Relaxed structures: amorphous SiO2/HfO2 with an oxide layer of 75% Nb and 25% U

Each slab has the added oxide between SiO2 below and HfO2 above. Learned potentials melted, quenched and relaxed it. DFT then relaxed only its middle, for up to 12 steps.

A slab (Hf24Nb6O117Si24U2), relaxed in r2SCAN:
173
Lattice="10.5 0 0 0 10.5 0 0 0 30" pbc="T T F"
O 7.487 4.775 5.216
O 4.785 4.361 5.325
O 6.222 2.207 5.488
O 9.976 4.324 5.649
O 2.153 3.563 5.685
O 9.567 6.902 5.681
Si 6.265 3.812 5.774
O 1.538 8.068 5.901
O 0.274 1.742 5.975
Si 8.825 5.439 5.979
O 6.051 10.086 6.048
O 8.296 1.01 6.141
O 9.984 9.557 6.07
Si 0.625 3.317 6.219
Si 3.409 4.463 6.208
O 2.889 5.972 6.23
O 4.306 8.141 6.305
Si 10.488 8.053 6.419
Si 6.728 1.001 6.472
Si 9.77 0.587 6.562
Si 2.859 7.511 6.669
Si 5.507 8.925 7.051
O 6.395 3.799 7.394
O 8.242 5.737 7.465
O 6.797 7.999 7.489
O 3.838 4.085 7.742
O 0.604 3.731 7.773
O 6.477 1.127 8.1
O 0.049 7.833 8.071
O 9.853 0.628 8.169
Si 7.15 6.618 8.282
O 2.609 7.785 8.253
Si 5.287 4.387 8.404
O 4.895 9.647 8.369
O 5.663 5.964 8.47
Si 1.301 8.216 9.086
Si 5.727 0.268 9.243
Si 0.615 3.477 9.351
O 1.237 9.806 9.42
Si 0.189 0.527 9.522
O 7.897 6.995 9.62
O 0.959 1.933 9.723
O 1.816 4.446 9.809
O 5.3 3.712 9.904
O 4.703 1.184 10.099
O 9.781 3.902 10.239
O 6.931 10.186 10.188
O 1.455 7.487 10.523
O 9.578 0.328 10.659
Si 4.692 2.583 10.948
Si 8.034 7.158 11.193
Si 8.215 10.168 11.193
Si 2.291 4.406 11.349
O 3.224 3.094 11.486
O 3.921 8.061 11.645
O 8.574 8.626 11.562
Si 9.835 4.593 11.724
O 3.077 5.737 11.725
O 9.131 6.065 11.658
O 6.518 7.027 11.78
Si 2.497 7.261 11.769
O 0.892 4.448 12.197
O 5.415 2.27 12.376
Si 5.301 7.877 12.467
O 7.908 0.458 12.57
O 5.754 9.383 12.813
O 9.033 3.966 13.013
O 1.716 7.571 13.126
O 5.036 4.466 13.566
O 5.112 7.07 13.868
O 3.256 1.276 13.978
Nb 6.837 10.356 14.025
Nb 4.771 2.63 14.227
Si 8.909 4.921 14.328
Si 5.709 5.67 14.367
O 7.347 5.463 14.472
O 9.956 6.09 14.463
O 5.639 0.97 14.846
Hf 0.943 7.405 14.944
O 9.736 8.799 14.953
O 7.133 8.88 15.094
O 8.377 0.75 15.219
O 0.574 1.823 15.253
O 1.816 9.473 15.256
Nb 2.188 0.739 15.379
O 3.515 3.346 15.482
O 6.193 3.232 15.599
O 2.078 5.952 15.594
O 8.917 3.913 15.672
O 5.339 5.528 15.966
Nb 9.418 1.881 16.209
U 8.75 8.974 16.518
Hf 3.451 5.023 16.567
Nb 7.138 4.422 16.65
O 3.113 1.001 17
O 7.625 6.324 16.994
O 0.047 7.549 16.981
O 10.049 0.311 17.204
O 3.638 6.966 17.404
O 7.869 2.414 17.53
O 7.515 9.941 17.565
O 0.071 2.7 17.834
O 6.549 4.609 18.469
O 4.07 4.704 18.56
O 8.804 8.063 18.741
O 1.631 5.333 18.845
Hf 3.654 0.916 18.942
Hf 0.116 6.841 18.863
O 5.321 10.23 18.911
O 1.822 10.34 18.943
O 9.084 5.406 19.047
Hf 7.332 6.585 19.017
Hf 6.955 1.186 19.054
U 0.327 1.308 19.148
Nb 3.496 6.605 19.136
O 1.917 7.766 19.051
O 5.115 2.278 19.299
O 5.402 7.182 19.282
O 8.88 0.524 19.445
O 2.28 2.37 19.594
Hf 5.451 4.076 20.129
O 7.322 2.801 20.307
O 10.434 2.863 20.522
Hf 1.732 4.15 20.455
Hf 8.826 4.121 20.547
Hf 5.409 8.974 20.53
Hf 8.814 9.256 20.513
O 0.015 8.102 20.569
Hf 1.888 9.094 20.569
O 7.237 8.026 20.673
O 3.614 7.944 20.769
O 3.578 0.021 20.892
O 6.969 0.038 20.911
O 3.604 5.082 20.913
O 7.068 5.332 20.868
O 0.28 0.105 20.958
O 0.145 5.334 21.027
O 1.857 4.144 22.607
O 5.359 4.141 22.605
O 8.854 4.143 22.604
O 1.861 9.394 22.611
O 5.355 9.392 22.604
O 8.856 9.392 22.607
O 1.857 1.422 22.803
O 5.355 1.42 22.803
O 8.856 1.419 22.801
O 1.857 6.672 22.801
O 5.357 6.67 22.799
O 8.857 6.671 22.801
Hf 0.106 0.309 23.092
Hf 3.606 0.307 23.092
Hf 7.104 0.308 23.089
Hf 0.106 5.559 23.088
Hf 3.607 5.557 23.087
Hf 7.106 5.557 23.088
Hf 1.856 2.895 24.191
Hf 5.356 2.895 24.192
Hf 8.855 2.895 24.189
Hf 1.858 8.143 24.193
Hf 5.357 8.144 24.189
Hf 8.857 8.144 24.192
O 0.106 1.75 24.616
O 3.604 1.748 24.618
O 7.106 1.749 24.614
O 0.103 4.191 24.562
O 3.607 4.19 24.563
O 7.106 4.192 24.565
O 0.108 6.998 24.615
O 3.608 6.997 24.614
O 7.107 6.998 24.613
O 0.105 9.44 24.567
O 3.61 9.439 24.569
O 7.104 9.441 24.564

A slab (Hf24Nb6O117Si24U2), relaxed in r2SCAN:
173
Lattice="10.5 0 0 0 10.5 0 0 0 30" pbc="T T F"
O 8.751 1.072 5.25
O 0.899 1.515 5.367
O 9.747 3.645 5.458
O 7.981 8.925 5.528
O 6.188 0.344 5.728
O 9.071 6.394 5.734
O 3.649 1.097 5.782
Si 9.928 2.061 5.838
Si 7.746 10.481 5.968
O 7.373 4.471 6.107
Si 8.949 4.845 6.239
Si 2.13 1.106 6.366
Si 8.864 7.868 6.409
O 10.311 8.581 6.488
Si 5.07 1.144 6.58
O 5.533 2.681 6.747
O 1.906 10.106 6.942
Si 6.373 3.944 7.257
O 9.815 1.931 7.467
O 2.064 2.247 7.499
O 8.029 0.079 7.573
O 5.334 5.141 7.598
Si 0.784 9.171 7.625
O 9.45 4.824 7.796
O 8.181 7.773 7.894
O 4.922 0.519 8.081
O 1.421 7.861 8.311
Si 9.256 0.728 8.406
O 7.304 3.575 8.551
O 10.433 10.126 8.638
O 3.167 4.187 8.747
Si 4.35 5.271 8.867
O 3.718 6.763 8.946
Si 2.384 2.801 8.962
Si 8.617 4.396 9.122
Si 2.276 7.215 9.472
Si 8.067 7.387 9.453
Si 4.656 0.864 9.675
O 3.27 1.676 9.7
O 8.711 0.763 9.939
O 1.166 3.067 9.944
O 8.584 5.851 9.879
O 6.564 7.173 9.946
O 1.374 5.964 9.996
O 9.196 3.323 10.145
O 8.892 8.559 10.229
O 5.764 1.783 10.479
O 4.755 5.176 10.489
O 4.493 10.007 10.55
O 2.462 8.273 10.665
Si 8.447 9.971 10.92
Si 0.012 3.175 11.051
O 6.903 9.854 11.248
O 6.789 4.014 11.61
Si 1.091 5.774 11.578
Si 5.448 9.398 11.712
Si 5.779 2.731 11.817
O 0.092 4.563 11.897
Si 3.991 4.764 11.934
U 6.631 6.177 11.934
O 0.068 1.931 12.044
O 4.187 3.182 11.969
O 5.349 7.822 12.049
O 0.61 7.217 12.142
Si 1.693 8.467 12.064
O 1.158 9.977 12.132
O 2.527 5.322 12.202
O 8.09 7.163 12.421
O 9.154 10.242 12.352
Si 0.043 0.479 12.757
O 4.998 5.461 12.997
O 5.143 10.025 13.179
O 6.104 2.142 13.293
O 2.688 8.197 13.283
O 0.231 0.631 14.343
Si 5.441 9.558 14.686
O 7.893 6.322 14.858
O 0.375 7.505 14.921
O 4.096 3.487 15.144
Hf 2.489 7.773 15.14
O 6.979 9.168 15.083
Nb 5.958 2.543 15.196
Nb 9.088 7.731 15.224
O 6.833 4.16 15.309
O 4.405 8.47 15.328
O 4.952 0.393 15.597
O 7.319 1.454 15.704
O 2.911 6.019 15.924
O 9.327 9.499 16.018
O 2.224 9.523 16.211
U 0.464 0.444 16.471
O 1.732 1.782 16.466
Nb 3.946 4.576 16.606
Nb 7.481 5.455 16.671
Hf 7.56 10.28 16.844
O 8.94 6.984 16.926
O 5.569 5.748 17.062
Nb 3.969 9.983 17.125
O 5.404 2.837 17.205
O 9.273 1.22 17.3
O 8.411 4.165 17.488
O 5.709 9.241 17.507
O 2.85 3.851 17.849
O 3.506 8.521 18.238
O 3.842 0.925 18.316
O 8.064 9.153 18.424
O 0.976 0.584 18.523
O 7.109 0.974 18.537
O 0.356 8.684 18.548
O 7.316 6.417 18.706
Hf 5.394 7.444 18.793
O 0.209 3.134 18.898
O 0.327 6.181 18.895
O 3.686 6.246 18.901
Hf 8.778 2.47 18.993
Nb 5.48 2.064 19.058
Hf 2.059 2.263 19.114
Hf 9.215 7.606 19.086
Hf 1.938 7.519 19.228
O 6.823 3.403 19.465
O 4.2 3.098 19.897
O 6.009 8.613 20.182
Hf 0.255 4.769 20.331
Hf 0.451 10.108 20.325
Hf 7.385 10.078 20.272
Hf 3.607 4.954 20.436
Hf 7.379 5.125 20.385
O 9.029 1.067 20.477
O 1.96 3.755 20.545
O 8.97 3.83 20.531
O 1.884 8.82 20.628
O 9.158 8.965 20.631
O 5.802 1.027 20.663
O 5.507 5.948 20.674
O 1.801 1.152 20.775
O 1.995 6.21 20.834
O 9.015 6.321 20.76
O 3.777 5.113 22.449
O 7.278 5.114 22.446
O 0.277 10.37 22.446
O 3.778 10.365 22.444
O 7.282 10.364 22.445
O 0.285 5.121 22.451
O 0.28 2.398 22.637
O 3.779 2.391 22.641
O 7.282 2.391 22.64
O 0.281 7.646 22.64
O 3.78 7.64 22.643
O 7.281 7.641 22.641
Hf 2.028 1.28 22.927
Hf 5.529 1.278 22.928
Hf 9.032 1.278 22.93
Hf 2.03 6.528 22.935
Hf 5.53 6.527 22.932
Hf 9.032 6.529 22.931
Hf 0.281 3.864 24.032
Hf 3.779 3.862 24.032
Hf 7.281 3.862 24.03
Hf 0.281 9.116 24.03
Hf 3.781 9.114 24.029
Hf 7.282 9.113 24.029
O 2.03 5.157 24.411
O 5.528 5.155 24.404
O 9.027 5.156 24.402
O 2.029 10.408 24.399
O 5.53 10.406 24.401
O 9.028 10.407 24.405
O 2.028 2.714 24.456
O 5.53 2.714 24.454
O 9.032 2.715 24.458
O 2.03 7.968 24.459
O 5.531 7.965 24.455
O 9.032 7.965 24.457

A slab (Hf24Nb6O117Si24U2), relaxed in r2SCAN:
173
Lattice="10.5 0 0 0 10.5 0 0 0 31" pbc="T T F"
O 8.5 3.417 5.415
O 6.526 1.433 5.933
Si 7.221 2.867 6.335
O 3.839 0.305 6.503
O 5.876 3.805 6.548
Si 9.366 3.855 6.805
Si 5.399 0.698 6.9
O 0.466 3.497 7.025
O 9.153 5.465 6.957
O 6.089 9.77 7.167
O 1.533 9.385 7.354
O 3.312 3.668 7.648
Si 2.679 0.043 7.651
O 8.234 2.994 7.687
O 7.688 7.738 7.745
O 1.906 1.447 7.883
Si 1.785 3.06 7.95
Si 4.943 3.433 7.858
O 5.182 1.82 8.09
Si 8.811 6.591 8.078
O 10.291 7.312 8.27
Si 6.584 8.789 8.335
Si 1.046 8.331 8.533
O 5.672 4.279 9.038
O 2.461 7.602 8.976
O 5.242 8.067 8.957
O 3.459 9.999 8.997
O 8.081 5.749 9.275
O 1.367 3.552 9.446
O 7.314 9.8 9.384
Si 3.756 8.474 9.529
O 0.505 9.265 9.747
Si 6.903 4.81 9.938
O 7.437 3.376 10.445
Si 7.8 9.893 10.908
O 8.196 0.943 11.088
Si 1.257 3.753 11.072
O 6.266 5.719 11.121
O 3.97 8.518 11.132
Si 0.17 9.106 11.314
O 9.053 8.992 11.386
Si 7.278 2.198 11.518
O 1.175 5.298 11.604
O 2.594 3.062 11.713
O 10.425 3.062 11.731
O 6.525 9.4 11.72
O 5.861 1.588 11.992
O 0.833 7.809 12.002
O 0.736 10.442 12.02
Si 5.116 8.847 12.253
Si 6.16 6.022 12.704
Si 1.404 6.481 12.713
O 7.907 2.88 12.822
O 5.561 7.496 13.011
Si 9.494 2.852 13.062
O 2.977 6.562 13.101
O 4.587 10.06 13.193
Si 2.82 2.786 13.305
O 7.643 5.834 13.318
Si 5.281 1.025 13.421
O 5.085 5.03 13.406
Si 0.645 0.599 13.488
O 9.737 1.363 13.655
O 1.696 1.76 13.777
O 4.192 2.137 13.781
O 9.593 4.101 14.082
O 2.679 4.181 14.091
Si 3.677 5.466 14.096
O 0.752 6.323 14.22
Si 8.314 5.016 14.546
O 0.913 9.883 14.528
O 6.292 0.942 14.692
O 7.127 4.189 15.285
O 3.904 5.88 15.632
O 8.945 6.099 15.575
Nb 0.239 6.391 16.046
O 2.472 7.979 16.104
O 3.031 0.496 16.248
O 0.007 1.192 16.288
O 10.346 8.129 16.397
U 1.358 9.732 16.507
Nb 6.55 0.897 16.614
O 6.463 6.525 16.588
O 10.341 4.296 16.692
O 5.253 2.779 16.831
O 7.177 9.553 16.801
Nb 6.265 4.622 16.935
O 2.265 3.197 17.015
O 7.996 1.728 17.227
Nb 3.426 6.802 17.33
Nb 3.502 1.949 17.424
U 0.06 2.599 17.583
O 1.484 6.073 17.65
O 5.153 0.446 17.846
Nb 6.756 7.981 17.784
O 4.675 8.072 17.756
O 7.744 4.57 17.955
O 4.655 5.261 17.983
O 1.554 1.108 18.233
O 8.322 7.275 18.346
O 1.384 9.088 18.279
O 3.694 1.915 19.337
O 0.175 3.779 19.319
O 3.109 6.842 19.461
O 9.865 1.382 19.564
O 6.284 6.797 19.588
O 6.638 9.361 19.611
O 6.685 1.43 19.836
Hf 1.388 5.549 19.831
Hf 8.07 5.645 19.785
Hf 1.112 0.009 19.946
O 3.012 4.306 19.903
O 9.893 9.344 19.922
Hf 4.921 0.302 19.958
O 6.403 4.296 19.996
O 10.014 6.268 19.953
O 3.091 9.805 19.98
Hf 4.715 5.452 20.13
Hf 8.281 0.224 20.228
O 1.402 1.643 21.183
Hf 10.118 2.854 21.215
Hf 3.063 8.192 21.241
Hf 3.092 2.83 21.264
Hf 6.592 2.813 21.309
O 1.417 6.951 21.344
Hf 10.021 7.877 21.301
Hf 6.462 8.092 21.284
O 8.487 4.194 21.434
O 8.14 6.941 21.419
O 4.799 1.66 21.521
O 4.704 6.946 21.545
O 8.407 1.659 21.647
O 1.198 4.205 21.698
O 1.247 9.395 21.726
O 4.909 9.483 21.681
O 4.731 4.18 21.79
O 8.161 9.447 21.78
O 3.039 3.046 23.386
O 6.536 3.05 23.389
O 10.042 3.054 23.385
O 3.041 8.298 23.377
O 6.541 8.302 23.382
O 10.04 8.304 23.386
O 3.042 0.325 23.58
O 6.543 0.329 23.575
O 10.042 0.33 23.572
O 3.04 5.572 23.573
O 6.542 5.577 23.576
O 10.039 5.581 23.583
Hf 1.287 4.462 23.868
Hf 4.79 4.457 23.867
Hf 8.291 4.464 23.87
Hf 1.291 9.712 23.864
Hf 4.792 9.711 23.864
Hf 8.292 9.713 23.864
Hf 3.041 1.795 24.97
Hf 6.542 1.795 24.97
Hf 10.042 1.797 24.966
Hf 3.042 7.045 24.961
Hf 6.542 7.048 24.965
Hf 10.041 7.051 24.971
O 1.287 3.089 25.342
O 4.787 3.09 25.346
O 8.293 3.089 25.34
O 1.293 8.341 25.337
O 4.79 8.34 25.335
O 8.29 8.342 25.338
O 1.29 0.647 25.393
O 4.794 0.648 25.391
O 8.292 0.647 25.392
O 1.293 5.9 25.394
O 4.791 5.899 25.387
O 8.289 5.901 25.399

A slab (Hf24Nb6O117Si24U2), relaxed in r2SCAN:
173
Lattice="10.5 0 0 0 10.5 0 0 0 30" pbc="T T F"
O 1.021 2.878 5.278
O 8.848 3.365 5.257
O 9.662 0.844 5.408
O 3.728 3.622 5.443
O 8.934 8.699 5.405
O 1.872 5.429 5.464
O 8.555 5.945 5.487
O 5.6 1.878 5.746
O 6.349 4.383 5.739
Si 10.038 2.383 5.797
Si 2.183 3.877 5.873
Si 7.954 4.515 6.004
O 3.03 7.819 6.092
Si 8.817 10.15 6.14
Si 5.149 3.364 6.191
Si 9.135 7.288 6.206
O 4.617 9.996 6.26
O 7.244 10.468 6.256
Si 1.817 6.752 6.42
O 0.26 7.228 6.384
Si 5.798 0.552 6.636
Si 4.233 8.568 6.926
O 5.679 7.827 7.122
O 10.024 2.492 7.425
O 2.139 3.711 7.494
O 8.171 4.303 7.619
O 8.223 7.359 7.565
O 9.385 9.998 7.641
O 4.959 3.397 7.819
O 2.187 6.271 7.931
O 5.723 0.973 8.218
Si 6.803 7.678 8.29
Si 9.48 3.697 8.367
O 3.749 8.803 8.441
O 1.15 9.013 8.438
O 0.044 4.913 8.47
Si 1.66 4.864 8.526
Si 10.202 9.527 8.922
Si 5.247 2.315 8.978
O 6.874 9.041 9.129
O 6.375 6.436 9.235
Si 2.477 8.939 9.407
O 10.483 0.504 9.638
O 3.783 2.123 9.624
O 8.924 3.32 9.864
O 2.325 4.43 9.944
O 6.342 2.755 10.087
O 9.609 8.683 10.174
O 2.384 10.26 10.355
O 2.728 7.73 10.486
Si 2.841 3.018 10.581
Si 6.589 9.098 10.72
Si 1.087 0.637 10.815
Si 6.42 6.305 10.85
Si 7.618 3.419 10.854
O 1.527 2.176 10.992
O 5 9.065 10.974
O 7.205 4.964 11.231
O 4.898 6.44 11.438
O 7.173 7.674 11.372
O 7.46 10.252 11.38
Si 4.032 7.827 11.455
O 3.769 3.231 11.884
Hf 9.205 9.501 11.982
O 0.38 0.022 12.14
O 7.941 2.776 12.326
O 3.568 8.286 12.923
Si 4.056 2.422 13.244
O 3.235 0.996 13.373
O 9.153 8.07 13.374
O 5.627 2.127 13.537
O 8.47 0.446 13.675
O 10.426 5.428 14.005
Nb 3.613 9.764 14.124
O 5.3 9.973 14.239
U 7.58 1.961 14.273
O 3.522 3.477 14.334
Nb 9.14 6.784 14.679
O 9.575 2.896 14.85
O 1.909 8.21 14.782
O 7.544 5.901 14.97
Si 10.418 4.257 15.114
O 0.646 0.468 15.666
O 7.008 3.289 15.727
O 1.28 3.566 15.685
Si 2.948 3.438 15.812
O 3.347 9.754 16.202
O 9.637 5.099 16.314
O 9.235 7.624 16.303
O 6.044 8.488 16.253
O 8.33 0.943 16.418
O 3.211 1.949 16.418
Nb 2.171 8.099 16.517
O 3.514 4.636 16.659
U 0.004 1.622 16.825
Hf 7.619 4.918 16.751
O 1.358 6.353 16.973
O 5.731 0.81 17.157
O 3.72 7.265 17.43
O 0.718 8.798 17.478
Nb 3.918 0.61 17.598
O 6.372 6.119 17.636
Nb 5.554 7.835 17.74
O 9.695 2.92 17.756
Hf 10.124 6.754 17.982
Nb 7.428 0.451 18.059
Hf 2.555 5.214 18.313
O 1.79 0.625 18.364
O 1.923 3.377 18.464
O 7.199 9.146 18.603
O 9.387 0.551 18.748
O 8.721 5.408 18.694
O 4.481 9.462 18.707
O 4.072 1.726 19.133
O 4.219 5.246 19.307
O 9.593 8.212 19.4
Hf 0.639 9.626 19.365
O 0.717 5.768 19.464
O 6.944 1.456 19.555
O 2.116 8.529 19.862
Hf 1.995 2.118 19.979
O 5.914 7.594 20.259
O 0.276 3.137 20.458
Hf 9.649 4.941 20.539
Hf 7.892 8.415 20.478
Hf 3.931 8.713 20.581
O 0.663 0.631 20.705
Hf 9.347 1.603 20.683
Hf 5.104 2.043 20.848
O 5.886 3.758 20.901
Hf 5.188 5.642 20.869
O 3.629 0.053 21.214
O 3.297 3.054 21.196
O 8.47 3.374 21.171
O 8.441 6.629 21.193
O 8.363 10.262 21.184
O 3.567 6.825 21.297
O 4.564 1.616 22.842
O 9.811 1.613 22.823
O 4.562 5.115 22.842
O 9.812 5.108 22.827
O 4.565 8.61 22.841
O 9.812 8.614 22.825
O 2.036 1.612 23.03
O 7.283 1.609 23.026
O 2.038 5.109 23.032
O 7.283 5.111 23.02
O 2.039 8.614 23.031
O 7.284 8.609 23.017
Hf 3.154 3.36 23.328
Hf 8.401 3.361 23.305
Hf 3.155 6.862 23.325
Hf 8.402 6.86 23.305
Hf 3.153 10.363 23.324
Hf 8.4 10.36 23.304
Hf 0.56 1.61 24.413
Hf 5.819 1.608 24.424
Hf 0.564 5.107 24.415
Hf 5.82 5.11 24.421
Hf 0.563 8.611 24.412
Hf 5.821 8.607 24.419
O 1.711 3.358 24.849
O 4.525 3.364 24.801
O 6.968 3.361 24.837
O 9.769 3.36 24.78
O 1.71 6.86 24.841
O 4.524 6.862 24.801
O 6.968 6.86 24.835
O 9.77 6.861 24.779
O 1.709 10.361 24.845
O 4.524 10.363 24.796
O 6.967 10.354 24.838
O 9.768 10.366 24.778

A slab (Hf24Nb6O117Si24U2), relaxed in r2SCAN:
173
Lattice="10.5 0 0 0 10.5 0 0 0 30" pbc="T T F"
O 0.058 4.29 5.141
O 0.013 8.662 5.133
O 9.067 2.102 5.25
O 8.322 10.027 5.212
O 1.52 6.485 5.384
O 8.272 7.332 5.407
O 6.614 1.457 5.531
O 2.605 4.09 5.506
O 2.578 8.879 5.473
O 8.034 4.657 5.604
Si 9.26 3.594 5.81
Si 9.034 8.709 5.783
Si 8.101 0.973 5.886
Si 1.323 4.971 5.881
Si 1.286 8.006 5.862
O 4.821 10.1 5.896
O 4.25 2.17 5.99
O 4.728 7.453 6.027
O 4.949 4.838 6.329
Si 3.943 8.838 6.323
Si 5.319 1.043 6.386
Si 3.852 3.66 6.419
Si 8.076 6.075 6.41
Si 5.199 6.271 7.033
O 6.773 6.34 7.294
O 9.481 3.463 7.427
O 9.126 8.83 7.407
O 8.233 0.871 7.509
O 1.112 4.947 7.509
O 9.29 6.03 7.492
O 1.049 8.034 7.474
O 3.565 8.89 7.902
O 5.707 0.946 7.977
O 3.523 3.583 7.979
Si 10.117 4.784 8.131
Si 10.39 8.672 8.41
O 4.507 6.543 8.481
Si 7.152 0.854 8.728
O 1.491 1.993 8.756
O 0.381 10.115 8.96
Si 3.926 7.892 9.137
Si 2.78 2.886 9.2
Si 0.675 0.996 9.712
O 7.327 2.157 9.687
O 10.077 4.835 9.71
O 7.218 10.065 9.674
O 9.974 7.875 9.769
O 9.873 1.874 9.981
O 5.121 8.57 9.959
O 2.281 4.098 10.14
O 3.68 1.901 10.166
O 2.726 7.529 10.174
Si 6.461 9.041 10.675
Si 8.525 2.211 10.772
O 7.55 7.879 10.891
O 1.516 0.786 11.104
Si 9.134 7.745 11.153
Si 9.777 4.786 11.295
O 8.641 3.649 11.507
Si 2.951 1.452 11.569
Si 2.184 4.247 11.742
O 8.405 0.978 11.788
O 9.31 6.256 11.778
Si 2.721 7.188 11.783
O 0.612 4.411 12.121
O 2.986 5.612 12.094
O 6.014 9.585 12.146
O 9.56 8.828 12.346
O 3.754 0.364 12.426
O 2.729 2.853 12.399
O 3.81 8.162 12.434
O 1.291 7.501 12.483
Si 4.555 9.519 12.892
Nb 8.901 0.138 13.4
O 5.402 5.994 13.66
Nb 0.293 8.095 14.017
O 7.318 0.61 14.136
O 10.086 1.259 14.131
O 6.367 3.194 14.068
O 4.573 9.433 14.505
O 1.618 9.242 14.653
O 9.306 9.164 14.791
U 5.801 5.044 15.125
O 8.17 5.413 15.144
O 0.142 6.764 15.215
Nb 6.673 1.942 15.404
O 4.868 1.408 15.577
O 1.742 2.225 15.559
O 3.853 4.022 15.694
Nb 3.152 9.431 15.84
O 8.6 2.458 15.88
Nb 10.416 2.067 16.139
O 5.839 6.686 16.34
Nb 3.421 2.455 16.495
O 6.409 3.74 16.546
O 7.237 0.227 16.608
O 10.398 0.262 16.651
O 0.062 4.057 16.734
U 9.183 5.71 16.691
O 2.961 7.944 16.677
O 8.277 7.579 16.948
Hf 8.856 9.513 16.939
O 2.769 0.289 17.111
O 5.119 2.074 18.021
O 2.663 3.012 18.087
O 0.22 2.006 18.285
O 7.741 5.23 18.278
Hf 6.14 7.127 18.301
O 5.399 9.106 18.286
Hf 6.29 0.48 18.446
O 10.266 6.021 18.399
O 10.485 8.852 18.385
O 5.076 5.371 18.491
O 2.313 5.748 18.535
Hf 1.084 4.073 18.695
Hf 1.334 0.19 18.812
O 8.149 10.036 18.803
O 7.566 2.122 18.899
Hf 6.182 3.701 18.882
Hf 1.364 7.401 19.171
O 2.537 9.042 19.214
O 7.75 7.438 19.594
O 9.811 3.854 19.758
Hf 9.248 1.92 19.96
O 4.85 7.267 19.992
Hf 3.743 5.412 20.117
Hf 8.772 5.658 20.199
Hf 9.07 8.906 20.193
O 10.219 0.095 20.291
Hf 4.326 9.151 20.264
O 5.698 0.195 20.392
O 2.05 0.952 20.384
O 4.884 3.748 20.434
O 1.98 4.176 20.54
O 10.314 7.379 20.603
O 7.297 4.298 20.681
O 2.287 6.874 20.911
O 8.017 1.502 21.555
O 10.483 2.121 21.774
O 3.046 9.594 21.814
O 10.185 5.267 21.906
O 8.01 6.386 21.968
O 8.182 9.217 22.024
O 4.593 5.6 22.084
O 5.498 8.975 22.165
Hf 1.101 3.769 22.33
Hf 6.527 0.32 22.433
Hf 1.387 0.424 22.365
Hf 6.085 4.082 22.351
O 5.39 2.16 22.505
Hf 0.993 7.031 22.587
O 0.535 9 22.701
O 2.414 2.32 22.857
Hf 6.665 7.504 23.113
Hf 9.085 2.005 23.275
O 2.029 5.226 23.336
O 7.718 3.5 23.397
Hf 8.873 5.313 23.493
Hf 3.873 9.14 23.568
Hf 9.258 9.284 23.734
O 6.595 5.576 23.799
O 2.576 7.554 23.794
O 7.907 0.462 23.941
O 10.405 0.556 23.886
Hf 4 1.91 23.938
O 10.181 3.693 23.918
Hf 3.883 5.813 23.899
O 9.957 6.973 23.979
O 2.678 0.202 24.098
O 5.191 0.221 24.059
O 4.962 7.526 24.332
O 4.33 3.861 24.413
O 7.724 8.262 24.505
